Relaxed structures: amorphous Ge15S50Te35

A learned potential made each cell by melting and quenching, and DFT then relaxed it at 0 K.

A cell of the glass, with its volume free (Ge15S50Te35), relaxed in r2SCAN+rVV10:
100
Lattice="14.4613 0 0 0 14.4613 0 0 0 14.4613" pbc="T T T"
S 9.479 5.008 0.029
S 12.311 0.423 0.138
S 14.354 0.687 0.069
Te 2.675 6.447 0.096
S 10.93 8.373 0.271
S 5.969 4.973 0.424
S 0.365 2.112 1.465
S 0.574 10.061 1.473
Te 9.788 13.243 1.495
Te 4.148 1.587 1.578
Ge 13.077 11.017 1.971
Te 7.866 11.256 2.037
Te 5.726 13.128 1.952
Te 5.169 9.057 2.233
S 13.279 6.826 2.402
Ge 11.389 7.968 2.402
Te 8.579 1.647 2.591
S 13.299 13.067 2.85
Te 1.815 0.995 3.122
S 7.942 3.94 3.208
S 12.071 3.936 3.158
S 11.493 10.048 3.24
S 9.777 6.853 3.492
Te 2.902 7.122 3.546
Te 11.336 1.685 3.61
Te 4.113 11.183 3.607
Ge 14.042 7.283 4.484
S 3.857 3.293 4.567
Ge 11.107 5.396 4.602
S 1.186 5.765 4.668
S 0.161 9.378 4.703
Te 7.491 12.228 5.051
Ge 7.036 3.751 5.237
Te 6.843 8.104 5.298
Te 13.466 12.973 5.284
S 3.694 14.109 5.3
Te 13.98 1.106 5.489
S 5.034 4.728 5.486
Te 2.75 9.073 5.532
S 10.707 13.158 5.467
S 6.764 1.605 5.779
Ge 4.51 1.571 5.898
S 12.471 6.583 5.929
Te 8.643 9.99 6.139
S 10.187 4.116 6.241
Te 10.309 0.828 6.346
S 8.362 4.884 6.7
S 4.97 8.356 6.745
S 12.366 10.472 7.404
Te 6.49 13.219 7.588
Te 2.436 14.34 7.928
S 3.92 1.831 8.034
S 2.25 6.318 8.081
S 0.3 3.2 8.212
Te 13.619 8.641 8.351
S 5.846 5.215 8.591
Te 5.221 10.933 8.63
Te 9.027 14.106 8.889
S 11.822 11.554 9.047
Te 1.309 10.183 9.227
S 12.729 0.597 9.304
Ge 1.109 4.89 9.392
Ge 3.889 5.825 9.504
S 8.048 8.127 9.633
Te 13.868 12.83 9.619
Te 7.875 2.002 9.657
Ge 0.031 1.768 9.904
Ge 6.648 6.513 10.223
S 1.753 0.38 10.268
S 13.892 6.012 10.335
S 4.353 12.068 10.568
S 11.145 3.822 10.662
S 2.8 4.325 10.75
S 4.704 7.471 10.794
S 7.831 11.455 10.869
S 7.473 4.911 11.538
Te 1.733 8.596 11.455
Te 5.893 1.227 11.613
Ge 13.016 4.41 11.639
S 10.698 7.143 11.57
Ge 8.899 8.441 11.691
S 0.023 2.775 11.917
Te 10.348 1.845 11.961
S 9.326 10.641 11.97
S 14.09 8.88 12.532
Te 5.843 11.68 12.493
S 1.295 12.106 12.737
S 7.451 8.017 13.362
Te 8.682 13.871 13.513
Te 3.246 0.714 13.585
S 4.378 4.998 13.583
Ge 7.619 5.808 13.561
S 12.935 5.346 13.698
Ge 10.997 6.427 13.651
Ge 0.012 10.666 13.838
Te 7.226 1.749 14.022
S 11.377 2.187 14.156
Te 3.786 8.955 14.181
Te 3.255 12.419 14.235
S 12.459 11.525 14.337

A cell of the glass, with its volume free (Ge15S50Te35), relaxed in r2SCAN+rVV10:
100
Lattice="14.3805 0 0 0 14.3805 0 0 0 14.3805" pbc="T T T"
Ge 9.714 3.765 0.032
S 0.614 11.652 0.14
S 4.871 1.81 0.281
Te 9.619 9.838 0.398
S 3.01 6.974 0.844
Te 12.245 1.908 0.998
Ge 2.669 11.448 0.971
Ge 5.096 6.169 1.088
Te 11.142 7.528 1.062
S 11.538 4.297 1.202
S 7.86 3.275 1.256
S 1.57 3.387 1.278
S 3.643 13.446 1.334
S 12.058 13.364 1.385
S 6.699 7.642 1.636
Ge 13.798 12.142 2.007
Ge 2.522 5.159 2.094
Te 7.23 13.637 2.297
S 4.696 4.703 2.681
S 2.784 10.055 2.7
Te 8.179 6.107 2.868
S 5.988 11.703 2.939
Te 10.684 0.834 3.092
Te 13.224 9.809 3.188
S 0.842 13.197 3.367
S 7.388 10.39 3.748
Te 2.972 2.074 3.756
S 1.307 5.757 3.892
S 13.648 2.393 3.957
S 9.912 3.054 3.983
Ge 1.803 11.352 4.22
S 9.253 7.641 4.305
Ge 1.082 3.636 4.616
Te 10.393 11.713 4.775
Ge 11.831 3.114 5.09
S 0.185 10.148 5.19
S 6.437 9.915 5.471
S 3.37 12.173 5.539
S 12.269 12.86 5.626
S 5.886 3.318 5.725
S 5.808 6.715 5.67
Te 8.413 13.403 5.823
S 4.315 2.038 5.858
S 12.453 5.004 6.093
Te 8.057 7.707 6.532
S 11.293 1.777 6.804
S 1.458 3.798 6.829
S 5.326 5.108 6.753
Te 1.902 13.655 6.844
Te 11.211 8.967 6.94
S 8.876 5.487 7.164
Te 2.092 7.422 7.262
Te 7.149 11.594 7.423
S 13.179 1.689 7.593
Ge 13.739 3.897 7.582
Te 7.847 1.998 8.124
Te 12.782 12.533 8.073
Te 0.786 9.502 8.542
Te 12.476 6.996 8.739
Te 5.742 0.416 8.882
Te 10.792 10.859 8.918
S 2.96 12.997 8.913
Ge 10.073 5.988 8.999
Te 5.578 8.871 8.995
Te 3.768 2.395 9.154
Te 9.844 0.645 9.619
S 13.596 4.811 9.565
Te 2.865 6.02 9.566
Te 1.395 0.246 9.949
S 10.224 4.046 10.121
Te 8.264 12.881 10.1
S 6.651 5.157 10.223
S 9.23 7.717 10.157
Ge 7.056 7.315 10.523
Te 2.443 10.36 10.524
S 5.858 10.716 10.573
Te 14.297 12.391 11.025
S 13.546 1.953 11.061
S 1.216 6.948 11.094
Ge 8.388 4.314 11.382
S 3.865 3.071 11.496
Te 12.331 9.01 11.767
Te 12.384 14.349 11.802
S 4.318 13.762 12.036
S 2.153 8.403 12.128
S 7.55 2.385 12.156
Te 7.712 10.149 12.151
S 6.68 8.02 12.604
Ge 3.588 1.33 12.866
Te 0.342 2.956 13.121
S 9.209 5.503 13.108
Te 11.556 11.165 13.349
S 5.48 5.216 13.453
S 1.483 0.904 13.567
S 10.527 1.818 13.593
S 4.131 10.707 13.816
Ge 6.399 3.242 13.916
Ge 4.934 12.831 13.988
Te 13.48 7.98 14.05
S 7.138 13.115 14.295

A cell of the glass, with its volume free (Ge15S50Te35), relaxed in r2SCAN+rVV10:
100
Lattice="14.5201 0 0 0 14.5201 0 0 0 14.5201" pbc="T T T"
Te 0.659 8.48 0.443
S 4.29 14.179 0.67
S 10.253 2.157 0.775
Ge 8.219 1.298 0.939
S 8.3 13.586 0.929
S 7.774 10.395 1.046
Ge 11.361 0.239 1.144
Te 2.667 3.372 1.089
Ge 3.721 12.041 1.159
Te 5.352 4.418 1.326
S 8.313 4.727 1.515
S 13.921 5.647 1.485
Te 4.322 6.887 1.883
Te 13.403 3.077 2.025
Te 11.954 9.435 2.034
Te 10.829 6.522 2.235
S 1.702 12.008 2.201
S 9.897 13.406 2.209
S 13.086 0.54 2.445
S 8.559 7.391 2.628
Te 8.922 9.766 2.942
Te 2.251 0.949 3.035
S 7.366 1.686 2.987
S 4.964 11.583 2.984
Ge 8.304 3.684 3.417
S 12.145 11.547 3.459
Te 0.133 6.301 3.735
Te 2.69 5.169 3.778
Ge 2.94 11.301 3.906
S 11.837 7.799 4.014
S 2.422 9.106 4.07
S 13.888 11.268 4.447
Te 0.563 2.601 4.635
S 10.148 3.138 4.625
Te 4.694 1.562 4.814
S 7.025 4.765 4.959
Te 1.082 14.214 5.388
S 10.558 4.935 5.531
S 5.141 7.446 5.568
S 13.693 9.762 5.827
S 2.584 12.14 5.899
Te 3.283 8.869 6.284
Ge 8.541 5.349 6.486
S 6.843 10.618 6.679
Te 1.346 6.405 6.755
S 8.651 7.576 6.81
Ge 6.594 8.391 6.948
S 12.059 13.934 6.879
Te 3.027 1.221 6.953
Te 13.957 4.279 7.301
Te 5.954 2.09 7.394
S 5.218 4.39 7.53
S 10.705 10.413 7.507
Ge 12.913 10.764 7.713
S 13.593 12.903 7.823
S 11.571 1.021 8.053
S 8.537 13.472 8.073
Te 13.679 7.341 8.365
S 8.393 4.293 8.465
S 5.502 8.497 8.927
Ge 6.28 10.61 8.857
Te 10.838 4.281 9.003
Ge 9.605 11.707 8.959
S 14.097 9.623 9.237
S 4.646 12.062 9.244
Ge 9.988 0.061 9.387
Te 3.986 4.45 9.603
Te 0.231 4.255 9.976
S 8.129 10.442 10.096
Te 1.238 1.751 10.281
S 10.943 12.796 10.372
S 5.647 0.689 10.774
S 9.185 1.597 10.81
Te 10.134 8.041 10.992
S 13.786 0.625 11.115
S 5.767 3.992 11.134
Te 7.331 5.878 11.162
Ge 4.917 13.152 11.21
Te 10.962 4.164 11.753
S 2.777 13.434 11.785
Te 3.494 7.584 11.942
Ge 7.518 0.638 11.988
Te 12.216 6.618 12.103
Te 12.798 10.155 12.074
S 8.034 13.001 12.113
S 6.237 12.2 12.761
Te 0.798 10.584 13.233
Ge 13.756 0.831 13.342
S 3.146 2.408 13.322
Te 1.602 6.333 13.407
S 7.031 6.396 13.48
Te 9.071 8.927 13.455
Ge 2.808 0.247 13.616
S 11.961 14.028 13.626
S 6.939 1.936 13.742
Te 5.447 8.304 13.831
S 13.53 2.963 14.012
S 3.726 10.728 13.963
Te 10.93 10.961 14.002
S 0.816 14.276 14.493

A cell of the glass, with its volume free (Ge15S50Te35), relaxed in r2SCAN+rVV10:
100
Lattice="14.3786 0 0 0 14.3786 0 0 0 14.3786" pbc="T T T"
Te 6.362 5.483 0.046
Ge 4.273 12.367 0.106
Te 12.941 0.564 0.799
Te 14.22 6.836 1.018
S 2.622 11.143 0.998
Te 13.631 9.899 1.306
Te 10.588 11.598 1.315
Te 2.663 6.91 1.41
S 4.85 13.882 1.588
Te 7.391 13.966 1.586
Te 2.618 2.633 1.818
Te 9.007 6.688 2.098
Te 10.22 0.424 2.245
Te 9.996 3.238 2.184
S 7.526 10.225 2.591
S 6.528 3.117 2.732
Te 13.648 12.346 2.719
Te 2.06 12.614 2.862
Te 5.268 9.31 3.025
S 2.164 8.491 3.324
Te 11.277 7.72 3.521
S 3.073 4.023 3.722
S 7.546 6.454 3.973
Te 13.497 3.744 4.062
Ge 4.962 2.981 4.324
Ge 7.586 4.258 4.349
Te 8.936 10.768 4.424
S 4.376 0.848 4.6
S 9.699 3.577 4.57
Te 13.081 1.147 4.749
S 1.036 0.493 4.815
Te 1.405 6.717 4.822
S 4.888 10.569 5.055
S 9.926 8.716 5.236
S 7.99 0.283 5.588
S 6.742 13.042 5.907
S 6.093 3.923 6.004
Te 13.858 8.315 6.051
S 14.037 4.426 6.35
S 4.967 7.479 6.302
S 11.446 12.594 6.342
S 3.971 9.255 6.359
Ge 5.037 0.006 6.558
Ge 1.796 0.755 6.926
S 2.749 2.769 7.014
Te 12.516 6.093 7.113
S 0.356 11.379 7.141
S 3.187 13.411 7.34
S 11.043 1.576 7.699
Ge 7.96 0.791 7.785
S 7.876 6 7.822
S 7.635 9.756 7.775
Ge 12.637 11.397 7.843
Ge 6.548 7.803 7.864
S 0.01 0.552 8.226
Ge 10.823 13.74 8.178
S 5.842 1.168 8.302
S 11.638 9.449 8.31
S 9.317 2.435 8.444
Te 1.268 7.922 8.719
S 8.766 13.357 8.842
Ge 2.773 3.374 9.182
S 4.435 4.768 9.208
Te 9.654 6.615 9.322
Te 1.474 10.651 9.303
S 0.791 4.424 9.633
S 12.197 12.714 9.633
S 5.561 8.143 9.861
Ge 6.854 9.952 9.862
S 5.712 11.857 9.896
Ge 0.67 1.185 10.263
S 2.842 1.584 10.496
S 14.035 3.133 10.787
Te 12.275 9.541 10.82
Te 2.249 7.264 11.334
S 8.612 6.008 11.383
Te 13.085 7.026 11.406
S 8.445 9.923 11.424
S 5.684 2.778 11.631
Te 5.183 5.189 11.68
S 0.089 13.924 11.656
S 7.506 14.078 11.906
Ge 5.838 12.591 11.998
Te 2.427 9.802 12.178
S 10.451 1.612 12.369
Ge 8.29 7.944 12.49
S 3.775 13.318 12.485
Te 14.053 10.894 13.16
S 8.883 2.578 13.314
S 12.084 2.185 13.394
Te 11.477 12.586 13.405
S 5.408 2.154 13.577
Te 11.338 6.17 13.572
Te 1.038 0.285 13.746
S 6.404 7.811 13.698
S 5.987 11.133 13.687
Ge 7.342 0.97 13.76
Te 14.299 4.542 13.838
S 10.14 8.232 13.822
Te 2.726 4.366 13.912

A cell of the glass, with its volume free (Ge15S50Te35), relaxed in r2SCAN+rVV10:
100
Lattice="14.5058 0 0 0 14.5058 0 0 0 14.5058" pbc="T T T"
Ge 10.773 9.047 0.201
Te 3.641 14.091 0.17
Ge 1.523 6.172 0.498
S 3.566 7.038 0.501
Te 14.041 10.589 0.704
Te 3.292 11.141 0.7
S 11.267 6.941 0.802
S 5.722 2.971 1.176
S 12.374 3.625 1.283
S 6.547 4.836 1.347
Te 13.328 13.178 1.33
Ge 0.084 3.872 1.644
Te 8.578 1.881 1.775
Ge 4.708 5.896 2.058
Te 6.42 12.98 2.23
S 10.549 9.871 2.302
S 4.586 0.014 2.357
S 0.381 5.948 2.421
S 5.022 11.01 2.445
Te 11.094 1.176 2.771
Ge 10.712 7.698 2.823
S 0.687 2.175 3.007
S 1.627 10.895 2.985
S 3.517 4.419 3.207
S 5.459 7.481 3.473
Te 10.148 13.221 3.523
S 8.805 6.928 3.748
S 1.895 12.53 4.157
Te 7.423 2 4.277
S 12.113 7.031 4.428
S 3.622 7.837 4.354
S 14.135 2.754 4.663
Ge 3.404 5.707 5.041
Te 6.616 10.332 5.134
Te 13.464 10.64 5.177
S 10.346 3.92 5.341
Ge 10.231 6.152 5.264
Te 8.4 14.075 5.47
S 3.018 2.275 5.701
Te 9.243 10.857 5.873
Te 3.161 11.311 5.97
S 5.257 5.192 6.215
S 1.506 5.601 6.183
Te 12.296 0.27 6.315
Ge 1.158 3.368 6.251
S 11.979 3.952 6.596
Te 0.922 9.64 6.727
S 10.095 0.6 7.077
Ge 4.43 3.323 7.092
Te 12.046 12.08 7.073
Te 5.977 8.651 7.304
S 9.794 6.75 7.38
S 0.676 13.543 7.429
S 6.062 1.854 7.479
Te 3.082 13.627 7.659
S 4.049 9.714 8.099
S 0.252 2.778 8.178
Ge 11.276 5.315 8.26
S 13.284 6.289 8.505
Te 8.184 10.091 8.662
S 3.437 3.961 8.964
Te 12.913 10.015 9.387
Te 2.266 1.915 9.521
Ge 6.314 2.18 9.714
Te 14.329 14.022 9.663
S 10.462 3.922 9.78
S 6.916 4.333 9.989
S 8.269 1.123 10.156
S 4.637 7.097 10.165
Te 2.176 7.075 10.299
Te 13.487 7.519 10.558
Te 10.496 10.884 10.575
S 4.685 1.157 10.759
S 7.651 13.768 10.753
S 7.096 9.576 10.894
Te 0.595 11.762 11.038
S 10.004 7.329 11.062
Te 4.226 11.162 11.164
Ge 5.568 5.475 11.376
Te 11.21 13.439 11.519
Ge 10.356 5.188 11.636
S 2.669 12.841 12.004
Ge 8.165 8.067 12.128
Te 1.989 8.857 12.412
S 12.435 5.079 12.508
S 13.257 1.456 12.645
S 4.099 4.314 12.58
S 6.876 6.467 12.963
Te 7.344 13.757 13.125
Te 5.359 2.32 13.22
S 10.048 2.457 13.193
S 9.006 4.25 13.158
S 12.323 10.09 13.49
Te 5.447 10.448 13.54
Ge 12.153 3.151 13.606
S 0.338 7.596 13.759
Te 10.085 13.384 13.947
S 8.676 9.273 13.972
Te 0.296 0.398 14.211
S 1.33 4.015 14.314

A cell of the glass, with its volume free (Ge15S50Te35), relaxed in r2SCAN+rVV10:
100
Lattice="14.4408 0 0 0 14.4408 0 0 0 14.4408" pbc="T T T"
S 10.529 3.382 0.216
S 10.982 8.732 0.501
S 2.122 9.805 0.542
S 5.273 11.617 0.469
S 6.974 4.338 0.713
Ge 8.464 2.714 0.782
Te 5.071 7.694 0.807
Te 2.755 4.427 0.93
Te 7.761 8.38 1.135
S 11.243 0.03 1.26
S 1.971 13.25 1.371
Ge 6.175 13.416 1.431
S 13.843 2.762 1.473
Ge 3.272 11.539 1.458
Ge 11.697 2.153 1.687
S 8.235 12.627 1.827
Te 13.612 11.92 2.405
S 11.237 11.327 2.583
Ge 9.419 14.356 2.599
S 12.613 6.06 2.673
Ge 1.847 9.304 2.698
S 8.282 1.825 2.83
Te 3.248 0.88 2.989
Ge 13.24 3.994 3.251
S 2.158 7.156 3.303
S 7.18 8.757 3.42
S 5.184 13.894 3.393
S 9.149 5.543 3.475
S 14.285 9.824 3.5
S 3.522 10.554 3.48
S 11.437 2.796 3.813
Ge 11.082 6.318 4.281
S 11.118 8.519 4.428
S 3.864 2.691 4.528
Ge 7.685 6.861 4.515
Ge 10.728 11.996 4.657
S 10.051 14.125 4.723
S 0.379 4.109 4.78
S 6 5.426 4.828
Te 1.609 12.637 5.398
Ge 1.88 7.293 5.52
S 8.933 11 5.573
S 12.612 11.71 5.828
Te 0.675 0.796 6.053
S 11.466 5.225 6.203
S 14.217 7.433 6.244
Ge 9.82 9.043 6.152
S 4.897 8.565 6.327
Ge 13.696 5.239 6.387
Te 4.097 12.627 6.434
S 2.831 5.556 6.522
S 2.899 9.063 6.465
Ge 4.923 6.291 6.601
S 8.274 7.495 6.59
Te 6.681 1.335 6.7
Te 2.998 1.934 6.707
Ge 11.723 11.369 7.848
Te 8.791 2.741 7.913
S 10.93 9.276 8.09
S 6.724 13.863 8.093
S 14.26 4.104 8.159
S 10.229 13.005 8.181
Te 0.787 10.554 8.258
Te 11.792 0.397 8.364
S 5.796 5.505 8.463
Te 2.992 12.942 8.987
S 13.382 11.687 9.309
S 6.966 9.23 9.627
Te 0.412 8.14 9.66
Te 4.517 9.103 9.842
Te 5.131 0.034 9.987
Te 3.837 4.87 9.978
Te 9.06 6.069 9.991
Te 13.529 5.217 10.387
Te 7.619 11.355 10.413
S 1.06 1.378 10.498
Te 8.505 1.968 10.482
Te 10.968 3.945 10.51
Te 11.318 0.759 10.972
Te 10.221 8.051 11.435
Te 5.628 3.483 11.471
S 11.346 11.576 11.772
Te 14.363 14.174 11.849
Te 1.377 3.349 11.913
S 0.941 8.819 11.901
Te 2.148 12.376 12.029
S 4.403 9.552 12.156
S 3.865 13.893 12.4
Te 7.498 5.099 12.844
S 8.209 10.958 12.796
S 9.717 12.312 12.847
S 4.842 7.591 12.901
S 12.889 11.425 13.095
Te 13.331 5.77 13.445
Te 13.356 8.951 13.411
Te 1.759 6.294 13.624
S 8.062 0.992 13.815
Te 2.873 2.061 13.934
Te 10.461 6.736 13.871
S 6.119 0.666 14.333
